Relaxed structures from a DFT study of the intrinsic stacking fault on (111) in a random zinc-blende Zn0.5Cd0.5Se alloy

They can include metastable forms and reference structures, such as a clean host or a free molecule. Learned potentials proposed many of the starting structures, and made any amorphous part.

The alloy (36 Cd, 72 Se and 36 Zn atoms), relaxed in r2SCAN:
144
Lattice="12.5065 -7.2206 0 0 14.4413 0 0 -2.4069 20.4382" pbc="T T T"
Zn 8.439 -2.386 0.336
Zn 10.467 -5.975 0.352
Zn 12.431 -2.476 0.446
Cd 4.171 -2.392 0.443
Cd 6.276 1.185 0.424
Cd 4.062 4.75 0.424
Cd 8.455 4.875 0.371
Zn 0.01 12.076 0.413
Zn 10.417 1.112 0.463
Zn 1.987 1.181 0.472
Cd 2.033 8.395 0.513
Cd 6.349 8.544 0.456
Se 10.32 -5.931 2.823
Se 8.436 -2.432 2.824
Se 12.494 -2.328 2.917
Se 10.39 1.049 2.93
Se 0.121 12.091 2.872
Se 2.141 1.123 2.962
Se 8.329 4.871 2.989
Se 4.042 -2.495 3.081
Se 6.094 1.279 3.053
Se 3.994 4.72 3.064
Se 2.212 8.297 3.144
Se 6.252 8.612 3.107
Zn 8.377 -4.729 3.737
Cd 12.495 -4.808 3.843
Zn 10.424 -1.281 3.751
Zn 2.079 -1.2 3.826
Cd 6.262 -1.249 3.78
Zn 2.019 5.943 3.848
Cd 6.143 6.056 3.844
Cd 0.009 9.608 3.807
Zn 4.065 2.398 3.875
Cd 8.323 2.401 3.881
Cd 10.495 6.075 3.851
Zn 4.143 9.633 3.889
Se 8.495 -4.757 6.209
Se 10.395 -1.369 6.235
Se 1.955 -1.215 6.316
Se 1.993 5.838 6.308
Se 4.025 9.686 6.333
Se 6.235 -1.161 6.399
Se 4.123 2.529 6.353
Se 12.498 -4.856 6.499
Se 8.357 2.546 6.515
Se 12.464 2.498 6.456
Se 6.253 5.893 6.474
Se 10.589 5.94 6.491
Zn 2.02 10.894 7.139
Cd 6.285 -3.661 7.18
Zn 10.454 -3.64 7.228
Cd 12.44 -0.024 7.244
Zn 2.042 3.559 7.23
Zn 6.213 3.561 7.242
Cd 4.075 7.186 7.195
Cd 8.403 7.231 7.172
Zn 0.019 0.012 7.267
Cd 4.081 0.049 7.275
Cd 8.398 0.018 7.291
Zn 10.44 3.615 7.303
Se 2.133 10.86 9.593
Se 10.369 -3.598 9.74
Se 0.006 0.148 9.736
Se 6.233 3.462 9.709
Se 1.944 3.596 9.707
Se 6.394 -3.528 9.811
Se 10.444 3.42 9.754
Se 4.189 7.221 9.822
Se 8.496 7.284 9.801
Se 12.349 -0.098 9.895
Se 8.3 -0.027 9.936
Se 4.156 0.175 9.924
Zn 10.464 -5.946 10.591
Zn 12.421 -2.481 10.554
Zn 2.035 1.284 10.567
Cd 8.347 4.777 10.61
Cd 0.01 12.075 10.569
Cd 4.2 -2.361 10.697
Zn 8.377 -2.388 10.657
Zn 10.342 1.123 10.673
Zn 6.282 1.212 10.7
Cd 4.132 4.74 10.694
Cd 2.022 8.446 10.673
Cd 6.333 8.454 10.742
Se 12.487 -2.478 13.016
Se 2.058 1.2 13.016
Se 10.315 -6.11 13.071
Se 8.183 -2.343 13.133
Se 10.29 1.154 13.136
Se 6.374 1.343 13.185
Se 0.146 11.922 13.202
Se 4.205 -2.548 13.346
Se 4.318 4.922 13.341
Se 8.283 4.939 13.256
Se 2.268 8.478 13.32
Se 6.321 8.471 13.378
Cd 0.02 7.211 13.929
Cd 10.326 -3.637 14.014
Cd 4.204 0.026 13.984
Zn 8.3 -0.025 13.989
Cd 12.484 -7.251 14.093
Zn 6.294 -3.614 14.11
Cd 2.127 3.609 14.067
Cd 10.416 3.621 14.103
Zn 6.341 3.687 14.058
Zn 4.294 7.286 14.118
Zn 8.339 7.256 14.093
Zn 2.126 10.809 14.116
Se 8.359 -0.194 16.473
Se 6.485 3.694 16.513
Se 6.36 -3.635 16.589
Se 4.002 0.108 16.628
Se 0.016 7.142 16.56
Se 4.359 7.339 16.581
Se 8.401 7.252 16.589
Se 1.912 10.945 16.56
Se 10.298 -3.756 16.659
Se 2.102 3.449 16.702
Se 10.452 3.728 16.748
Se 12.446 -7.215 16.752
Cd 4.158 -2.402 17.414
Cd 6.285 1.196 17.353
Cd 4.266 4.818 17.403
Zn 8.418 4.927 17.418
Cd 2.117 8.461 17.414
Zn 6.397 8.47 17.404
Zn 10.398 -6.059 17.517
Zn 8.358 -2.475 17.453
Cd 12.451 -2.511 17.525
Cd 10.403 1.175 17.493
Zn 1.976 1.143 17.555
Zn 12.474 4.884 17.555
Se 6.398 -5.855 19.881
Se 8.446 -2.451 19.943
Se 8.481 4.937 19.883
Se 10.43 -6.035 19.995
Se 4.014 -2.309 20.05
Se 1.884 1.094 20.027
Se 6.285 1.245 19.975
Se 4.215 4.843 20.035
Se 12.485 4.807 20.045
Se 1.977 8.461 20.043
Se 10.583 1.065 20.137
Se 12.395 -2.541 20.153

The alloy (36 Cd, 72 Se and 36 Zn atoms), relaxed in r2SCAN:
144
Lattice="12.5065 -7.2206 0 0 14.4413 0 2.0844 1.2034 20.4267" pbc="T T T"
Zn 8.438 -2.393 0.341
Zn 10.474 -5.977 0.352
Zn 12.428 -2.476 0.449
Cd 6.268 1.194 0.416
Cd 4.055 4.767 0.427
Cd 8.452 4.887 0.39
Zn 12.521 4.855 0.421
Zn 10.412 1.113 0.459
Zn 1.992 1.174 0.474
Cd 2.03 8.404 0.506
Cd 6.353 8.551 0.465
Cd 4.184 12.043 0.462
Se 8.435 -2.446 2.825
Se 10.318 8.502 2.822
Se 12.495 -2.331 2.921
Se 10.39 1.047 2.928
Se 12.625 4.867 2.879
Se 2.148 1.119 2.964
Se 6.088 1.276 3.049
Se 8.331 4.873 3.007
Se 3.996 4.729 3.068
Se 2.215 8.298 3.143
Se 6.247 8.608 3.117
Se 4.044 11.946 3.095
Zn 10.421 -1.283 3.739
Zn 8.375 9.7 3.746
Cd 12.496 -4.817 3.831
Cd 6.271 -1.25 3.781
Cd 12.518 2.382 3.813
Zn 2.075 13.238 3.83
Zn 4.068 2.407 3.876
Cd 8.319 2.394 3.873
Zn 2.018 5.945 3.854
Cd 6.147 6.054 3.867
Cd 10.499 6.076 3.869
Zn 4.14 9.635 3.905
Se 10.387 -1.375 6.219
Se 8.492 9.666 6.219
Se 1.998 5.839 6.317
Se 1.944 13.224 6.319
Se 6.246 -1.164 6.399
Se 4.128 2.552 6.355
Se 4.028 9.702 6.352
Se 12.493 -4.868 6.485
Se 8.365 2.533 6.506
Se 12.476 2.493 6.464
Se 6.268 5.887 6.499
Se 10.593 5.945 6.509
Zn 10.454 -3.643 7.206
Cd 12.426 -0.038 7.233
Cd 4.079 0.058 7.215
Zn 2.023 3.55 7.223
Cd 4.088 7.195 7.186
Cd 8.411 7.225 7.229
Cd 6.298 10.784 7.202
Zn 2.019 10.903 7.173
Cd 8.405 0.012 7.305
Zn 6.237 3.55 7.264
Zn 10.443 3.61 7.284
Zn 12.529 7.236 7.295
Se 2.12 10.884 9.634
Se 10.369 -3.596 9.708
Se 6.273 3.434 9.736
Se 10.44 3.408 9.729
Se 1.894 3.565 9.7
Se 4.207 7.24 9.811
Se 12.518 7.374 9.77
Se 6.428 10.924 9.837
Se 12.304 -0.13 9.882
Se 8.308 -0.042 9.948
Se 4.146 0.185 9.857
Se 8.522 7.272 9.862
Cd 4.109 4.717 10.541
Zn 12.391 -2.496 10.587
Zn 2.06 1.266 10.603
Cd 12.471 4.855 10.599
Cd 1.982 8.413 10.582
Zn 10.483 8.538 10.612
Zn 8.426 -2.391 10.696
Zn 10.334 1.137 10.683
Zn 6.26 1.153 10.693
Cd 8.38 4.758 10.675
Cd 4.228 12.117 10.665
Cd 6.35 8.464 10.761
Se 12.378 -2.53 13.065
Se 2.198 1.1 13.062
Se 10.242 1.291 13.147
Se 10.371 8.562 13.1
Se 8.413 -2.37 13.189
Se 6.282 1.068 13.179
Se 4.144 4.777 13.166
Se 12.369 4.766 13.24
Se 2.048 8.389 13.212
Se 8.451 4.936 13.326
Se 4.353 12.081 13.312
Se 6.407 8.544 13.398
Zn 10.391 -3.593 14.035
Cd 12.358 -0.054 14.014
Zn 4.201 0.006 13.997
Zn 8.343 -0.029 14.017
Zn 8.46 7.324 14.035
Cd 2.113 10.874 14.035
Cd 2.026 3.532 14.106
Cd 6.291 3.573 14.054
Zn 10.383 3.581 14.072
Cd 4.224 7.217 14.117
Cd 12.482 7.278 14.063
Zn 6.411 10.928 14.079
Se 10.471 -3.578 16.539
Se 8.432 -0.037 16.514
Se 3.99 0.142 16.465
Se 10.45 3.409 16.533
Se 8.595 7.327 16.495
Se 6.456 10.975 16.544
Se 2.119 10.776 16.648
Se 12.37 -0.154 16.663
Se 6.101 3.695 16.682
Se 12.539 7.361 16.713
Se 2.017 3.616 16.756
Se 4.208 7.06 16.752
Zn 8.485 -2.353 17.38
Cd 6.239 1.167 17.405
Cd 8.375 4.835 17.354
Cd 6.375 8.458 17.388
Zn 10.513 8.556 17.413
Cd 4.235 12.127 17.4
Zn 12.465 -2.458 17.503
Zn 10.421 1.112 17.45
Zn 2.06 1.273 17.538
Cd 12.487 4.82 17.504
Cd 2.025 8.309 17.517
Zn 4.064 4.745 17.562
Se 8.486 -2.243 19.859
Se 10.519 1.151 19.939
Se 10.57 8.554 19.874
Se 12.512 -2.429 19.983
Se 2.069 1.191 20.029
Se 6.099 1.287 20.037
Se 3.968 4.7 20.033
Se 8.367 4.873 19.979
Se 6.305 8.469 20.023
Se 4.073 12.087 20.031
Se 12.662 4.686 20.147
Se 14.475 1.07 20.15

The alloy (36 Cd, 72 Se and 36 Zn atoms), relaxed in r2SCAN:
144
Lattice="12.5065 -7.2206 0 0 14.4413 0 -2.0844 1.2034 20.4338" pbc="T T T"
Zn 10.474 -5.977 0.35
Zn 8.44 -2.394 0.342
Cd 6.272 1.188 0.42
Cd 4.055 4.761 0.427
Cd 8.45 4.875 0.387
Cd 6.349 8.547 0.45
Zn 0.006 12.081 0.415
Zn 12.428 -2.473 0.45
Cd 4.174 -2.392 0.455
Zn 10.413 1.111 0.458
Zn 1.988 1.182 0.468
Cd 2.019 8.409 0.51
Se 10.328 -5.937 2.822
Se 8.439 -2.445 2.827
Se 10.39 1.046 2.927
Se -0.013 4.89 2.922
Se 0.116 12.093 2.871
Se 2.145 1.119 2.956
Se 8.333 4.866 3.007
Se 6.097 1.282 3.051
Se 4.002 4.726 3.066
Se 2.207 8.293 3.143
Se 6.25 8.61 3.103
Se 4.047 11.943 3.088
Zn 8.38 -4.743 3.739
Zn 10.421 -1.282 3.75
Cd 6.271 -1.246 3.773
Cd -0.004 2.408 3.843
Cd 0.006 9.61 3.805
Zn 2.078 13.236 3.816
Zn 4.066 2.401 3.866
Cd 8.328 2.393 3.895
Zn 2.022 5.936 3.85
Cd 6.15 6.06 3.858
Cd 10.495 6.076 3.869
Zn 4.138 9.627 3.889
Se 8.497 -4.772 6.211
Se 10.384 -1.367 6.234
Se 4.123 2.538 6.342
Se 1.997 5.818 6.311
Se 4.019 9.681 6.333
Se 1.95 13.212 6.303
Se 6.243 -1.148 6.391
Se -0.001 2.36 6.499
Se 8.369 2.544 6.53
Se 6.263 5.903 6.49
Se 10.591 5.951 6.511
Se -0.042 9.724 6.454
Cd 6.283 10.787 7.145
Zn 10.457 -3.641 7.211
Cd 4.069 0.05 7.228
Zn 6.216 3.562 7.229
Cd -0.061 7.194 7.21
Cd 4.068 7.18 7.197
Cd 8.409 7.233 7.233
Zn 2.018 10.888 7.155
Zn 0.037 0.01 7.271
Cd 8.397 0.018 7.327
Zn 2.046 3.541 7.257
Zn 10.451 3.626 7.318
Se 2.133 10.853 9.614
Se 10.38 -3.604 9.715
Se 0.045 0.135 9.74
Se 6.221 3.448 9.69
Se 1.945 3.556 9.745
Se 6.39 -3.516 9.774
Se 10.47 3.43 9.77
Se 4.169 7.212 9.822
Se 4.123 0.166 9.87
Se -0.141 7.112 9.854
Se 8.516 7.279 9.867
Se 8.292 -0.034 9.975
Zn -0.085 4.742 10.532
Zn 10.525 -5.94 10.576
Zn 8.386 -2.423 10.647
Zn 10.372 1.111 10.641
Cd 8.334 4.741 10.608
Cd 0.034 12.081 10.631
Cd 4.209 -2.346 10.681
Zn 2.053 1.247 10.661
Zn 6.22 1.191 10.66
Cd 4.135 4.73 10.694
Cd 2.009 8.437 10.698
Cd 6.313 8.472 10.697
Se -0.015 4.78 12.989
Se 10.577 8.33 13.047
Se 8.234 -2.525 13.116
Se 10.407 1.166 13.088
Se 6.081 1.293 13.136
Se 2.114 1.082 13.153
Se 4.232 -2.357 13.332
Se 8.197 4.755 13.252
Se 4.279 4.938 13.339
Se 2.228 8.558 13.347
Se 6.195 8.555 13.323
Se 0.198 12.09 13.283
Zn 0.052 0.011 13.997
Zn 4.172 0.009 14.044
Cd 8.222 -0.026 13.994
Cd 2.093 3.591 14.014
Cd 10.468 3.635 13.983
Cd 0.055 7.196 14.042
Cd 10.423 -3.67 14.085
Zn 6.237 -3.564 14.117
Zn 6.211 3.575 14.084
Zn 4.239 7.312 14.093
Cd 8.376 7.261 14.079
Zn 2.215 10.917 14.124
Se 4.255 -0.018 16.538
Se -0.178 0.136 16.463
Se 6.274 3.411 16.544
Se 4.388 7.321 16.546
Se 6.303 -3.567 16.604
Se 8.202 -0.143 16.649
Se 10.456 3.541 16.604
Se 1.91 3.701 16.646
Se 2.269 10.964 16.58
Se 10.36 -3.604 16.74
Se 0.018 7.048 16.685
Se 8.375 7.355 16.732
Zn 4.301 -2.341 17.398
Cd 2.056 1.184 17.41
Cd 4.185 4.817 17.359
Cd 2.158 8.444 17.408
Zn 6.337 8.545 17.422
Cd 0.043 12.122 17.403
Zn 10.4 -5.945 17.538
Zn 8.311 -2.443 17.509
Zn 6.256 1.116 17.459
Cd 10.365 1.086 17.512
Cd 8.33 4.807 17.497
Zn -0.114 4.751 17.556
Se 4.311 -2.238 19.875
Se 6.353 1.148 19.946
Se 6.401 8.545 19.886
Se 8.348 -2.426 19.989
Se 1.927 1.295 20.041
Se -0.203 4.708 20.026
Se 4.193 4.863 19.983
Se 10.407 8.418 20.028
Se 2.12 8.465 20.038
Se -0.107 12.088 20.034
Se 10.306 1.07 20.144
Se 8.494 4.681 20.143

The alloy (36 Cd, 72 Se and 36 Zn atoms), relaxed in r2SCAN:
144
Lattice="12.5065 -7.2206 0 0 14.4413 0 2.0844 1.2034 20.4359" pbc="T T T"
Zn 10.461 -5.973 0.374
Zn 12.443 -2.465 0.434
Zn 8.425 -2.41 0.359
Zn 10.431 1.113 0.443
Zn 1.98 1.187 0.446
Cd 4.057 4.751 0.416
Cd 8.441 4.851 0.353
Zn 12.521 4.868 0.426
Cd 4.157 12.047 0.447
Cd 6.273 1.167 0.453
Cd 2.045 8.412 0.487
Cd 6.333 8.531 0.473
Se 8.431 -2.452 2.843
Se 10.317 8.505 2.841
Se 12.503 -2.324 2.904
Se 10.402 1.047 2.912
Se 2.145 1.126 2.94
Se 12.628 4.876 2.879
Se 8.333 4.857 2.979
Se 6.097 1.266 3.077
Se 4.001 4.722 3.056
Se 2.217 8.3 3.123
Se 6.246 8.6 3.121
Se 4.038 11.948 3.082
Zn 10.426 -1.283 3.729
Cd 12.502 -4.806 3.824
Cd 6.262 -1.264 3.802
Cd 12.522 2.387 3.8
Zn 2.026 5.947 3.839
Zn 8.37 9.696 3.765
Zn 2.078 13.251 3.822
Zn 4.064 2.4 3.868
Cd 8.337 2.39 3.877
Cd 6.156 6.041 3.855
Cd 10.487 6.068 3.861
Zn 4.139 9.635 3.891
Se 10.393 -1.37 6.209
Se 8.482 9.664 6.238
Se 4.124 2.535 6.346
Se 2 5.835 6.299
Se 4.019 9.694 6.333
Se 1.947 13.236 6.31
Se 6.236 -1.176 6.421
Se 12.496 -4.855 6.477
Se 8.377 2.53 6.511
Se 12.465 2.507 6.45
Se 6.266 5.878 6.487
Se 10.582 5.951 6.503
Zn 2.016 10.907 7.142
Zn 10.454 -3.637 7.2
Cd 12.438 -0.024 7.206
Zn 6.233 3.538 7.236
Zn 2.034 3.551 7.221
Cd 4.086 7.189 7.173
Cd 8.398 7.219 7.244
Cd 6.276 10.768 7.219
Cd 8.405 0.005 7.3
Cd 4.076 0.053 7.254
Zn 10.444 3.626 7.307
Zn 12.523 7.244 7.27
Se 2.128 10.884 9.596
Se 10.383 -3.58 9.703
Se 6.261 3.408 9.702
Se 1.924 3.569 9.7
Se 12.505 7.392 9.74
Se 10.451 3.444 9.758
Se 4.201 7.231 9.798
Se 8.324 -0.056 9.946
Se 12.343 -0.096 9.853
Se 4.146 0.174 9.9
Se 8.501 7.253 9.879
Se 6.385 10.889 9.853
Zn 12.424 -2.462 10.543
Zn 10.358 1.14 10.642
Zn 2.041 1.263 10.597
Cd 4.14 4.72 10.558
Cd 12.518 4.882 10.584
Cd 2.009 8.44 10.602
Zn 10.466 8.543 10.581
Zn 8.397 -2.421 10.655
Zn 6.281 1.148 10.691
Cd 8.334 4.733 10.684
Cd 4.198 12.101 10.707
Cd 6.331 8.431 10.806
Se 12.512 -2.394 13.001
Se 8.25 -2.5 13.127
Se 2.088 1.121 13.06
Se 10.339 1.286 13.092
Se 10.301 8.552 13.053
Se 6.378 1.086 13.174
Se 4.303 4.836 13.187
Se 12.639 4.952 13.224
Se 2.233 8.543 13.234
Se 8.215 4.73 13.34
Se 6.28 8.407 13.448
Se 4.203 12.052 13.361
Zn 6.314 -1.254 14.006
Cd 10.383 -1.198 14.028
Cd 4.209 2.349 14.046
Zn 8.334 2.347 14.031
Cd 12.504 2.454 14.05
Cd 2.12 6.029 14.032
Cd 10.393 6.097 14.025
Zn 2.159 13.305 14.034
Cd 12.505 -4.817 14.064
Zn 6.23 6.001 14.125
Zn 4.235 9.675 14.093
Zn 8.339 9.658 14.051
Se 6.467 -1.285 16.479
Se 8.49 2.285 16.501
Se 4.139 9.629 16.532
Se 8.518 9.74 16.537
Se 2.092 13.47 16.505
Se 6.052 5.905 16.582
Se 12.539 -4.763 16.716
Se 10.522 -1.214 16.692
Se 4.044 2.43 16.688
Se 12.376 2.375 16.675
Se 2.032 5.845 16.675
Se 10.42 6.242 16.666
Cd 8.319 4.784 17.349
Zn 8.474 -2.381 17.414
Cd 6.263 1.185 17.416
Cd 6.348 8.435 17.361
Cd 4.198 12.124 17.368
Zn 12.506 -2.437 17.543
Zn 10.44 1.124 17.498
Zn 2.045 1.274 17.54
Zn 4.056 4.741 17.51
Cd 12.545 4.886 17.494
Cd 2.042 8.351 17.49
Zn 10.482 8.562 17.457
Se 8.463 -2.258 19.893
Se 10.563 8.544 19.916
Se 12.518 -2.422 20.019
Se 10.526 1.136 19.981
Se 2.045 1.199 20.035
Se 6.098 1.299 20.045
Se 3.967 4.709 19.993
Se 8.351 4.826 19.979
Se 6.3 8.448 20.002
Se 4.052 12.089 20.005
Se 14.495 1.077 20.125
Se 12.686 4.689 20.136

The alloy (36 Cd, 72 Se and 36 Zn atoms), relaxed in r2SCAN:
144
Lattice="12.5065 -7.2206 0 0 14.4413 0 -2.0844 1.2034 20.4276" pbc="T T T"
Zn 8.449 -2.41 0.343
Zn 10.462 -5.965 0.358
Zn 12.421 -2.473 0.426
Cd 6.302 1.162 0.416
Cd 4.052 4.742 0.439
Cd 8.471 4.863 0.371
Cd 6.377 8.538 0.445
Zn 0.005 12.09 0.412
Cd 4.18 -2.395 0.473
Zn 10.434 1.108 0.462
Zn 1.971 1.187 0.479
Cd 2.034 8.4 0.502
Se 10.316 -5.926 2.826
Se 8.437 -2.444 2.828
Se 10.395 1.053 2.924
Se -0.013 4.896 2.899
Se 0.113 12.1 2.872
Se 2.137 1.125 2.965
Se 8.34 4.87 2.992
Se 6.1 1.272 3.053
Se 3.993 4.72 3.077
Se 2.207 8.294 3.14
Se 6.252 8.607 3.101
Se 4.044 11.946 3.105
Zn 10.426 -1.279 3.732
Zn 8.372 -4.738 3.751
Cd 6.27 -1.25 3.793
Cd -0.012 2.42 3.837
Cd 6.151 6.052 3.845
Cd 0.011 9.616 3.805
Zn 2.073 13.243 3.827
Zn 4.07 2.394 3.872
Cd 8.325 2.4 3.883
Zn 2.014 5.941 3.852
Cd 10.494 6.084 3.867
Zn 4.14 9.624 3.889
Se 8.492 -4.772 6.221
Se 10.403 -1.366 6.212
Se 1.991 5.828 6.314
Se 4.021 9.683 6.335
Se 1.944 13.228 6.315
Se 6.241 -1.161 6.412
Se 4.126 2.532 6.35
Se -0.006 2.369 6.491
Se 8.372 2.537 6.518
Se 6.262 5.881 6.479
Se 10.589 5.954 6.508
Se -0.041 9.728 6.454
Zn 2.019 10.899 7.146
Zn 10.454 -3.631 7.202
Zn 2.043 3.547 7.243
Zn 6.225 3.545 7.243
Cd -0.066 7.203 7.23
Cd 4.08 7.178 7.183
Cd 8.397 7.222 7.22
Cd 6.282 10.775 7.18
Zn 0.021 0.027 7.281
Cd 4.072 0.049 7.253
Cd 8.414 0.008 7.295
Zn 10.445 3.626 7.308
Se 2.124 10.879 9.601
Se 10.378 -3.571 9.703
Se 6.243 3.411 9.708
Se 1.938 3.566 9.728
Se 6.392 -3.544 9.812
Se -0.003 0.182 9.752
Se 10.452 3.441 9.76
Se 4.189 7.208 9.808
Se 8.336 -0.059 9.939
Se 4.132 0.172 9.897
Se -0.157 7.14 9.879
Se 8.494 7.257 9.853
Zn -0.079 4.762 10.528
Zn 10.45 -5.893 10.567
Zn 2.038 1.26 10.641
Cd 4.142 4.716 10.645
Cd 2.026 8.447 10.64
Cd 0.008 12.11 10.578
Zn 8.385 -2.421 10.663
Cd 4.21 -2.348 10.678
Zn 6.283 1.133 10.651
Zn 10.354 1.146 10.672
Cd 8.329 4.737 10.653
Cd 6.319 8.443 10.754
Se 10.259 -5.887 13.036
Se 0.002 4.824 12.982
Se 8.215 -2.51 13.14
Se 2.092 1.104 13.114
Se 6.39 1.054 13.123
Se 10.32 1.296 13.128
Se 0.13 12.193 13.215
Se 4.237 -2.401 13.327
Se 8.212 4.738 13.306
Se 4.319 4.849 13.282
Se 2.272 8.567 13.276
Se 6.271 8.434 13.388
Zn 2.2 -1.197 14.03
Cd 10.363 -1.22 13.988
Cd 4.261 2.314 14.036
Cd -0.046 2.398 14.025
Zn 8.277 2.365 14.013
Cd 2.09 6.044 14.033
Cd 10.376 6.105 14.007
Cd 0.006 9.692 14.02
Zn 8.305 -4.792 14.073
Zn 6.301 -1.243 14.055
Zn 6.288 6.068 14.12
Zn 4.286 9.704 14.145
Se 2.281 -1.272 16.497
Se 8.212 2.344 16.483
Se 8.379 -4.767 16.573
Se 10.381 -1.378 16.639
Se 6.358 -1.221 16.559
Se 6.257 6.21 16.573
Se 10.413 6.239 16.647
Se -0.05 9.621 16.64
Se 4.331 9.732 16.611
Se 4.318 2.281 16.672
Se -0.133 2.439 16.67
Se 1.868 5.899 16.668
Zn 4.319 -2.356 17.39
Cd 4.164 4.815 17.388
Cd 2.162 8.425 17.428
Zn 6.349 8.541 17.386
Cd 0.038 12.122 17.425
Zn 10.364 -5.915 17.534
Zn 8.329 -2.452 17.451
Zn 6.324 1.097 17.452
Cd 10.325 1.117 17.48
Cd 2.053 1.179 17.459
Zn -0.13 4.734 17.538
Cd 8.338 4.812 17.463
Se 8.347 -2.431 19.948
Se 4.311 -2.24 19.87
Se 6.393 1.127 19.941
Se 6.422 8.531 19.857
Se -0.209 4.705 20.011
Se 4.198 4.848 20.013
Se 10.382 8.432 20.029
Se 10.316 1.071 20.115
Se 1.923 1.302 20.082
Se 8.514 4.668 20.11
Se 2.143 8.449 20.058
Se -0.103 12.089 20.054

The alloy (36 Cd, 72 Se and 36 Zn atoms), relaxed in r2SCAN:
144
Lattice="12.5065 -7.2206 0 0 14.4413 0 0 -2.4069 20.4325" pbc="T T T"
Zn 10.462 -5.973 0.347
Zn 12.431 -2.476 0.436
Cd 4.182 -2.375 0.438
Zn 8.437 -2.401 0.357
Cd 6.281 1.158 0.424
Cd 4.055 4.732 0.41
Cd 8.45 4.847 0.4
Zn 0.01 12.095 0.418
Zn 10.418 1.104 0.45
Zn 1.988 1.188 0.467
Cd 2.039 8.393 0.52
Cd 6.365 8.523 0.455
Se 10.315 -5.932 2.821
Se 8.436 -2.442 2.838
Se 12.499 -2.329 2.908
Se 10.394 1.045 2.918
Se 0.116 12.099 2.876
Se 2.146 1.122 2.952
Se 8.328 4.86 3.013
Se 4.047 -2.492 3.079
Se 6.094 1.266 3.053
Se 3.993 4.714 3.056
Se 6.252 8.601 3.108
Se 2.212 8.292 3.151
Zn 10.428 -1.282 3.74
Cd 12.498 -4.81 3.826
Zn 8.373 -4.739 3.752
Cd 6.266 -1.256 3.801
Zn 2.081 -1.199 3.82
Cd 0.009 9.611 3.799
Zn 4.068 2.396 3.872
Cd 8.325 2.382 3.883
Zn 2.022 5.935 3.853
Cd 6.138 6.047 3.855
Cd 10.492 6.08 3.858
Zn 4.144 9.633 3.882
Se 8.487 -4.764 6.224
Se 10.399 -1.364 6.221
Se 1.952 -1.205 6.308
Se 1.996 5.83 6.314
Se 4.025 9.688 6.328
Se 6.246 -1.161 6.419
Se 4.124 2.53 6.351
Se 12.471 2.505 6.449
Se 12.503 -4.848 6.481
Se 8.37 2.531 6.516
Se 6.258 5.88 6.487
Se 10.589 5.952 6.498
Zn 2.025 10.907 7.134
Cd 6.277 -3.663 7.198
Zn 10.459 -3.634 7.203
Cd 12.441 -0.02 7.231
Zn 6.224 3.539 7.242
Zn 2.043 3.55 7.243
Cd 4.08 7.186 7.187
Cd 8.399 7.226 7.203
Zn 0.02 0.029 7.263
Cd 4.081 0.048 7.264
Cd 8.413 0.01 7.32
Zn 10.447 3.622 7.292
Se 2.135 10.889 9.588
Se 12.504 -7.038 9.731
Se 10.384 -3.582 9.707
Se 6.253 3.402 9.707
Se 10.453 3.434 9.741
Se 1.943 3.569 9.728
Se 6.369 -3.539 9.831
Se 4.182 7.21 9.813
Se 8.497 7.268 9.835
Se 12.344 -0.093 9.882
Se 4.154 0.167 9.91
Se 8.336 -0.058 9.966
Cd 0.005 12.109 10.538
Zn 10.455 -5.905 10.578
Zn 12.429 -2.469 10.55
Zn 8.386 -2.436 10.648
Zn 2.046 1.251 10.603
Cd 4.158 4.713 10.638
Cd 8.338 4.75 10.619
Cd 2.01 8.459 10.615
Cd 4.19 -2.342 10.737
Zn 6.29 1.143 10.702
Zn 10.361 1.15 10.678
Cd 6.321 8.437 10.75
Se 0.004 4.812 13.008
Se 10.269 -5.915 13.053
Se 8.218 -2.533 13.118
Se 2.091 1.088 13.066
Se 10.334 1.322 13.136
Se 6.397 1.085 13.186
Se 2.242 8.596 13.247
Se 0.11 12.195 13.17
Se 4.357 4.844 13.276
Se 8.238 4.769 13.265
Se 4.189 -2.391 13.393
Se 6.278 8.42 13.386
Cd 12.487 -4.858 14.019
Zn 6.309 -1.261 14.019
Cd 10.345 -1.203 13.951
Cd 4.209 2.317 14.044
Zn 8.313 2.429 14.029
Cd 2.127 6.065 13.96
Zn 8.315 -4.81 14.072
Zn 2.116 -1.173 14.063
Zn 6.325 6.06 14.133
Cd 10.397 6.084 14.07
Cd 0.003 9.732 14.064
Zn 4.277 9.671 14.127
Se 6.424 -1.308 16.493
Se 1.953 -1.156 16.548
Se 8.334 2.599 16.5
Se 8.437 -4.822 16.573
Se 10.307 -1.244 16.597
Se 2.034 6.004 16.592
Se 6.416 6.112 16.603
Se 4.36 9.553 16.576
Se 12.456 -4.984 16.66
Se 3.968 2.278 16.677
Se 12.489 2.621 16.691
Se 10.448 6.074 16.724
Zn 8.378 -2.495 17.44
Cd 4.16 -2.371 17.375
Cd 6.271 1.182 17.36
Cd 4.239 4.815 17.411
Zn 8.404 4.9 17.413
Cd 2.109 8.482 17.447
Zn 6.413 8.462 17.409
Zn 10.403 -6.032 17.506
Cd 12.438 -2.49 17.51
Zn 1.957 1.107 17.51
Cd 10.385 1.24 17.508
Zn 12.485 4.925 17.534
Se 6.401 -5.867 19.888
Se 8.45 -2.48 19.936
Se 8.494 4.898 19.881
Se 10.427 -6.03 19.989
Se 4.008 -2.296 20.015
Se 1.873 1.087 19.991
Se 6.286 1.222 19.985
Se 4.219 4.834 20.046
Se 12.484 4.825 20.031
Se 12.402 -2.541 20.139
Se 10.591 1.067 20.144
Se 1.979 8.468 20.074
